Relaxed crystal structures

Ag2TiSbSe4 (Imma), relaxed in r2SCAN+rVV10:
{"group": "Imma", "cell": {"a": 8.064, "b": 7.724, "c": 11.28}, "sites": [["Ti", "4a", 0, 0, 0], ["Sb", "4c", 0.25, 0.25, 0.25], ["Ag", "4b", 0, 0, 0.5], ["Ag", "4d", 0.25, 0.25, 0.75], ["Se", "8h", 0, -0.0065, 0.2378], ["Se", "8i", 0.2306, 0.25, 0.0014]]}

Ag2GaCrSe4 (C2), relaxed in r2SCAN+rVV10:
{"group": "C2", "cell": {"a": 8.084, "b": 11.431, "c": 8.348, "beta": 93.77}, "sites": [["Ag", "2a", 0, 0, 0], ["Ag", "2b", 0, 0.4668, 0.5], ["Ag", "4c", 0.2443, 0.2163, 0.7637], ["Ga", "2a", 0, 0.4689, 0], ["Ga", "2b", 0, 0.9332, 0.5], ["Cr", "4c", 0.2268, 0.2072, 0.2301], ["Se", "4c", 0.0099, 0.0753, 0.2868], ["Se", "4c", 0.0197, 0.5918, 0.7647], ["Se", "4c", 0.2472, 0.3496, 0.0152], ["Se", "4c", 0.2478, 0.8204, 0.5231]]}

Ag2MnGaSe4 (I-4), relaxed in r2SCAN+rVV10:
{"group": "I-4", "cell": {"a": 5.905, "c": 11.276}, "sites": [["Ag", "2a", 0, 0, 0], ["Ag", "2c", 0, 0.5, 0.25], ["Mn", "2d", 0, 0.5, 0.75], ["Ga", "2b", 0, 0, 0.5], ["Se", "8g", 0.2753, 0.2548, 0.1232]]}

Ag2NiSiSe4 (P1), relaxed in r2SCAN+rVV10:
{"group": "P1", "cell": {"a": 5.782, "b": 5.927, "c": 6.632, "alpha": 65.17, "beta": 65.17, "gamma": 88.9}, "sites": [["Ag", "1a", 0, 0, 0], ["Ag", "1a", 0.2358, 0.7103, 0.5109], ["Ni", "1a", 0.4587, 0.5055, 0.008], ["Si", "1a", 0.7461, 0.2517, 0.4982], ["Se", "1a", 0.1168, 0.1502, 0.2711], ["Se", "1a", 0.4261, 0.8991, 0.7271], ["Se", "1a", 0.6431, 0.5882, 0.2349], ["Se", "1a", 0.8116, 0.3668, 0.7623]]}

Ag2TaNiSe4 (P-42m), relaxed in r2SCAN:
{"group": "P-42m", "cell": {"a": 6.145, "c": 5.735}, "sites": [["Ta", "1a", 0, 0, 0], ["Ni", "1c", 0, 0, 0.5], ["Ag", "2e", 0.5, 0, 0], ["Se", "4n", 0.2242, 0.2242, 0.2627]]}

Ag2NiFeSe4 (I-4), relaxed in r2SCAN+rVV10:
{"group": "I-4", "cell": {"a": 5.887, "c": 10.527}, "sites": [["Ag", "2a", 0, 0, 0], ["Ag", "2c", 0, 0.5, 0.25], ["Ni", "2d", 0, 0.5, 0.75], ["Fe", "2b", 0, 0, 0.5], ["Se", "8g", 0.2916, 0.2469, 0.1266]]}

Ag2TiNbSe4 (Cm), relaxed in r2SCAN+rVV10:
{"group": "Cm", "cell": {"a": 30.459, "b": 3.559, "c": 6.2, "beta": 94.89}, "sites": [["Ag", "2a", 0, 0, 0], ["Ag", "2a", 0.2361, 0, 0.2311], ["Ag", "2a", 0.4855, 0, 0.6143], ["Ag", "2a", 0.7396, 0, 0.6067], ["Ti", "2a", 0.1221, 0, 0.5206], ["Ti", "2a", 0.6257, 0, 0.9447], ["Nb", "2a", 0.3741, 0, 0.5694], ["Nb", "2a", 0.8727, 0, 0.0841], ["Se", "2a", 0.0799, 0, 0.1315], ["Se", "2a", 0.1818, 0, 0.8402], ["Se", "2a", 0.3196, 0, 0.2236], ["Se", "2a", 0.4287, 0, 0.2561], ["Se", "2a", 0.569, 0, 0.6247], ["Se", "2a", 0.6691, 0, 0.3336], ["Se", "2a", 0.8214, 0, 0.7196], ["Se", "2a", 0.9254, 0, 0.7727]]}

Ag2CrVSe4 (Cm), relaxed in r2SCAN+rVV10:
{"group": "Cm", "cell": {"a": 28.388, "b": 3.718, "c": 6.304, "beta": 91.97}, "sites": [["Ag", "2a", 0, 0, 0], ["Ag", "2a", 0.2443, 0, 0.7129], ["Ag", "2a", 0.4924, 0, 0.3877], ["Ag", "2a", 0.7495, 0, 0.0888], ["Cr", "2a", 0.3813, 0, 0.3824], ["Cr", "2a", 0.8811, 0, 0.8799], ["V", "2a", 0.1323, 0, 0.6214], ["V", "2a", 0.6334, 0, 0.1948], ["Se", "2a", 0.0886, 0, 0.9882], ["Se", "2a", 0.1901, 0, 0.332], ["Se", "2a", 0.3338, 0, 0.7092], ["Se", "2a", 0.4308, 0, 0.0515], ["Se", "2a", 0.579, 0, 0.49], ["Se", "2a", 0.6772, 0, 0.8307], ["Se", "2a", 0.8344, 0, 0.2098], ["Se", "2a", 0.9318, 0, 0.5577]]}

Ag2MnCrSe4 (R3m), relaxed in r2SCAN:
{"group": "R3m", "cell": {"a": 3.75, "c": 42.363}, "sites": [["Cr", "3a", 0, 0, 0], ["Se", "3a", 0, 0, 0.3669], ["Ag", "3a", 0, 0, 0.0747], ["Se", "3a", 0, 0, 0.1344], ["Mn", "3a", 0, 0, 0.4998], ["Se", "3a", 0, 0, 0.8685], ["Ag", "3a", 0, 0, 0.5758], ["Se", "3a", 0, 0, 0.6357]]}

Ag2MnCrSe4 (R3m), relaxed in r2SCAN+rVV10:
{"group": "R3m", "cell": {"a": 3.72, "c": 42.288}, "sites": [["Cr", "3a", 0, 0, 0], ["Se", "3a", 0, 0, 0.367], ["Ag", "3a", 0, 0, 0.0748], ["Se", "3a", 0, 0, 0.1342], ["Mn", "3a", 0, 0, 0.4998], ["Se", "3a", 0, 0, 0.8685], ["Ag", "3a", 0, 0, 0.5759], ["Se", "3a", 0, 0, 0.6356]]}

Ag2FeCrSe4 (R3m), relaxed in r2SCAN:
{"group": "R3m", "cell": {"a": 3.743, "c": 42.17}, "sites": [["Cr", "3a", 0, 0, 0], ["Se", "3a", 0, 0, 0.367], ["Ag", "3a", 0, 0, 0.0752], ["Se", "3a", 0, 0, 0.1351], ["Fe", "3a", 0, 0, 0.4997], ["Se", "3a", 0, 0, 0.8683], ["Ag", "3a", 0, 0, 0.5755], ["Se", "3a", 0, 0, 0.6356]]}
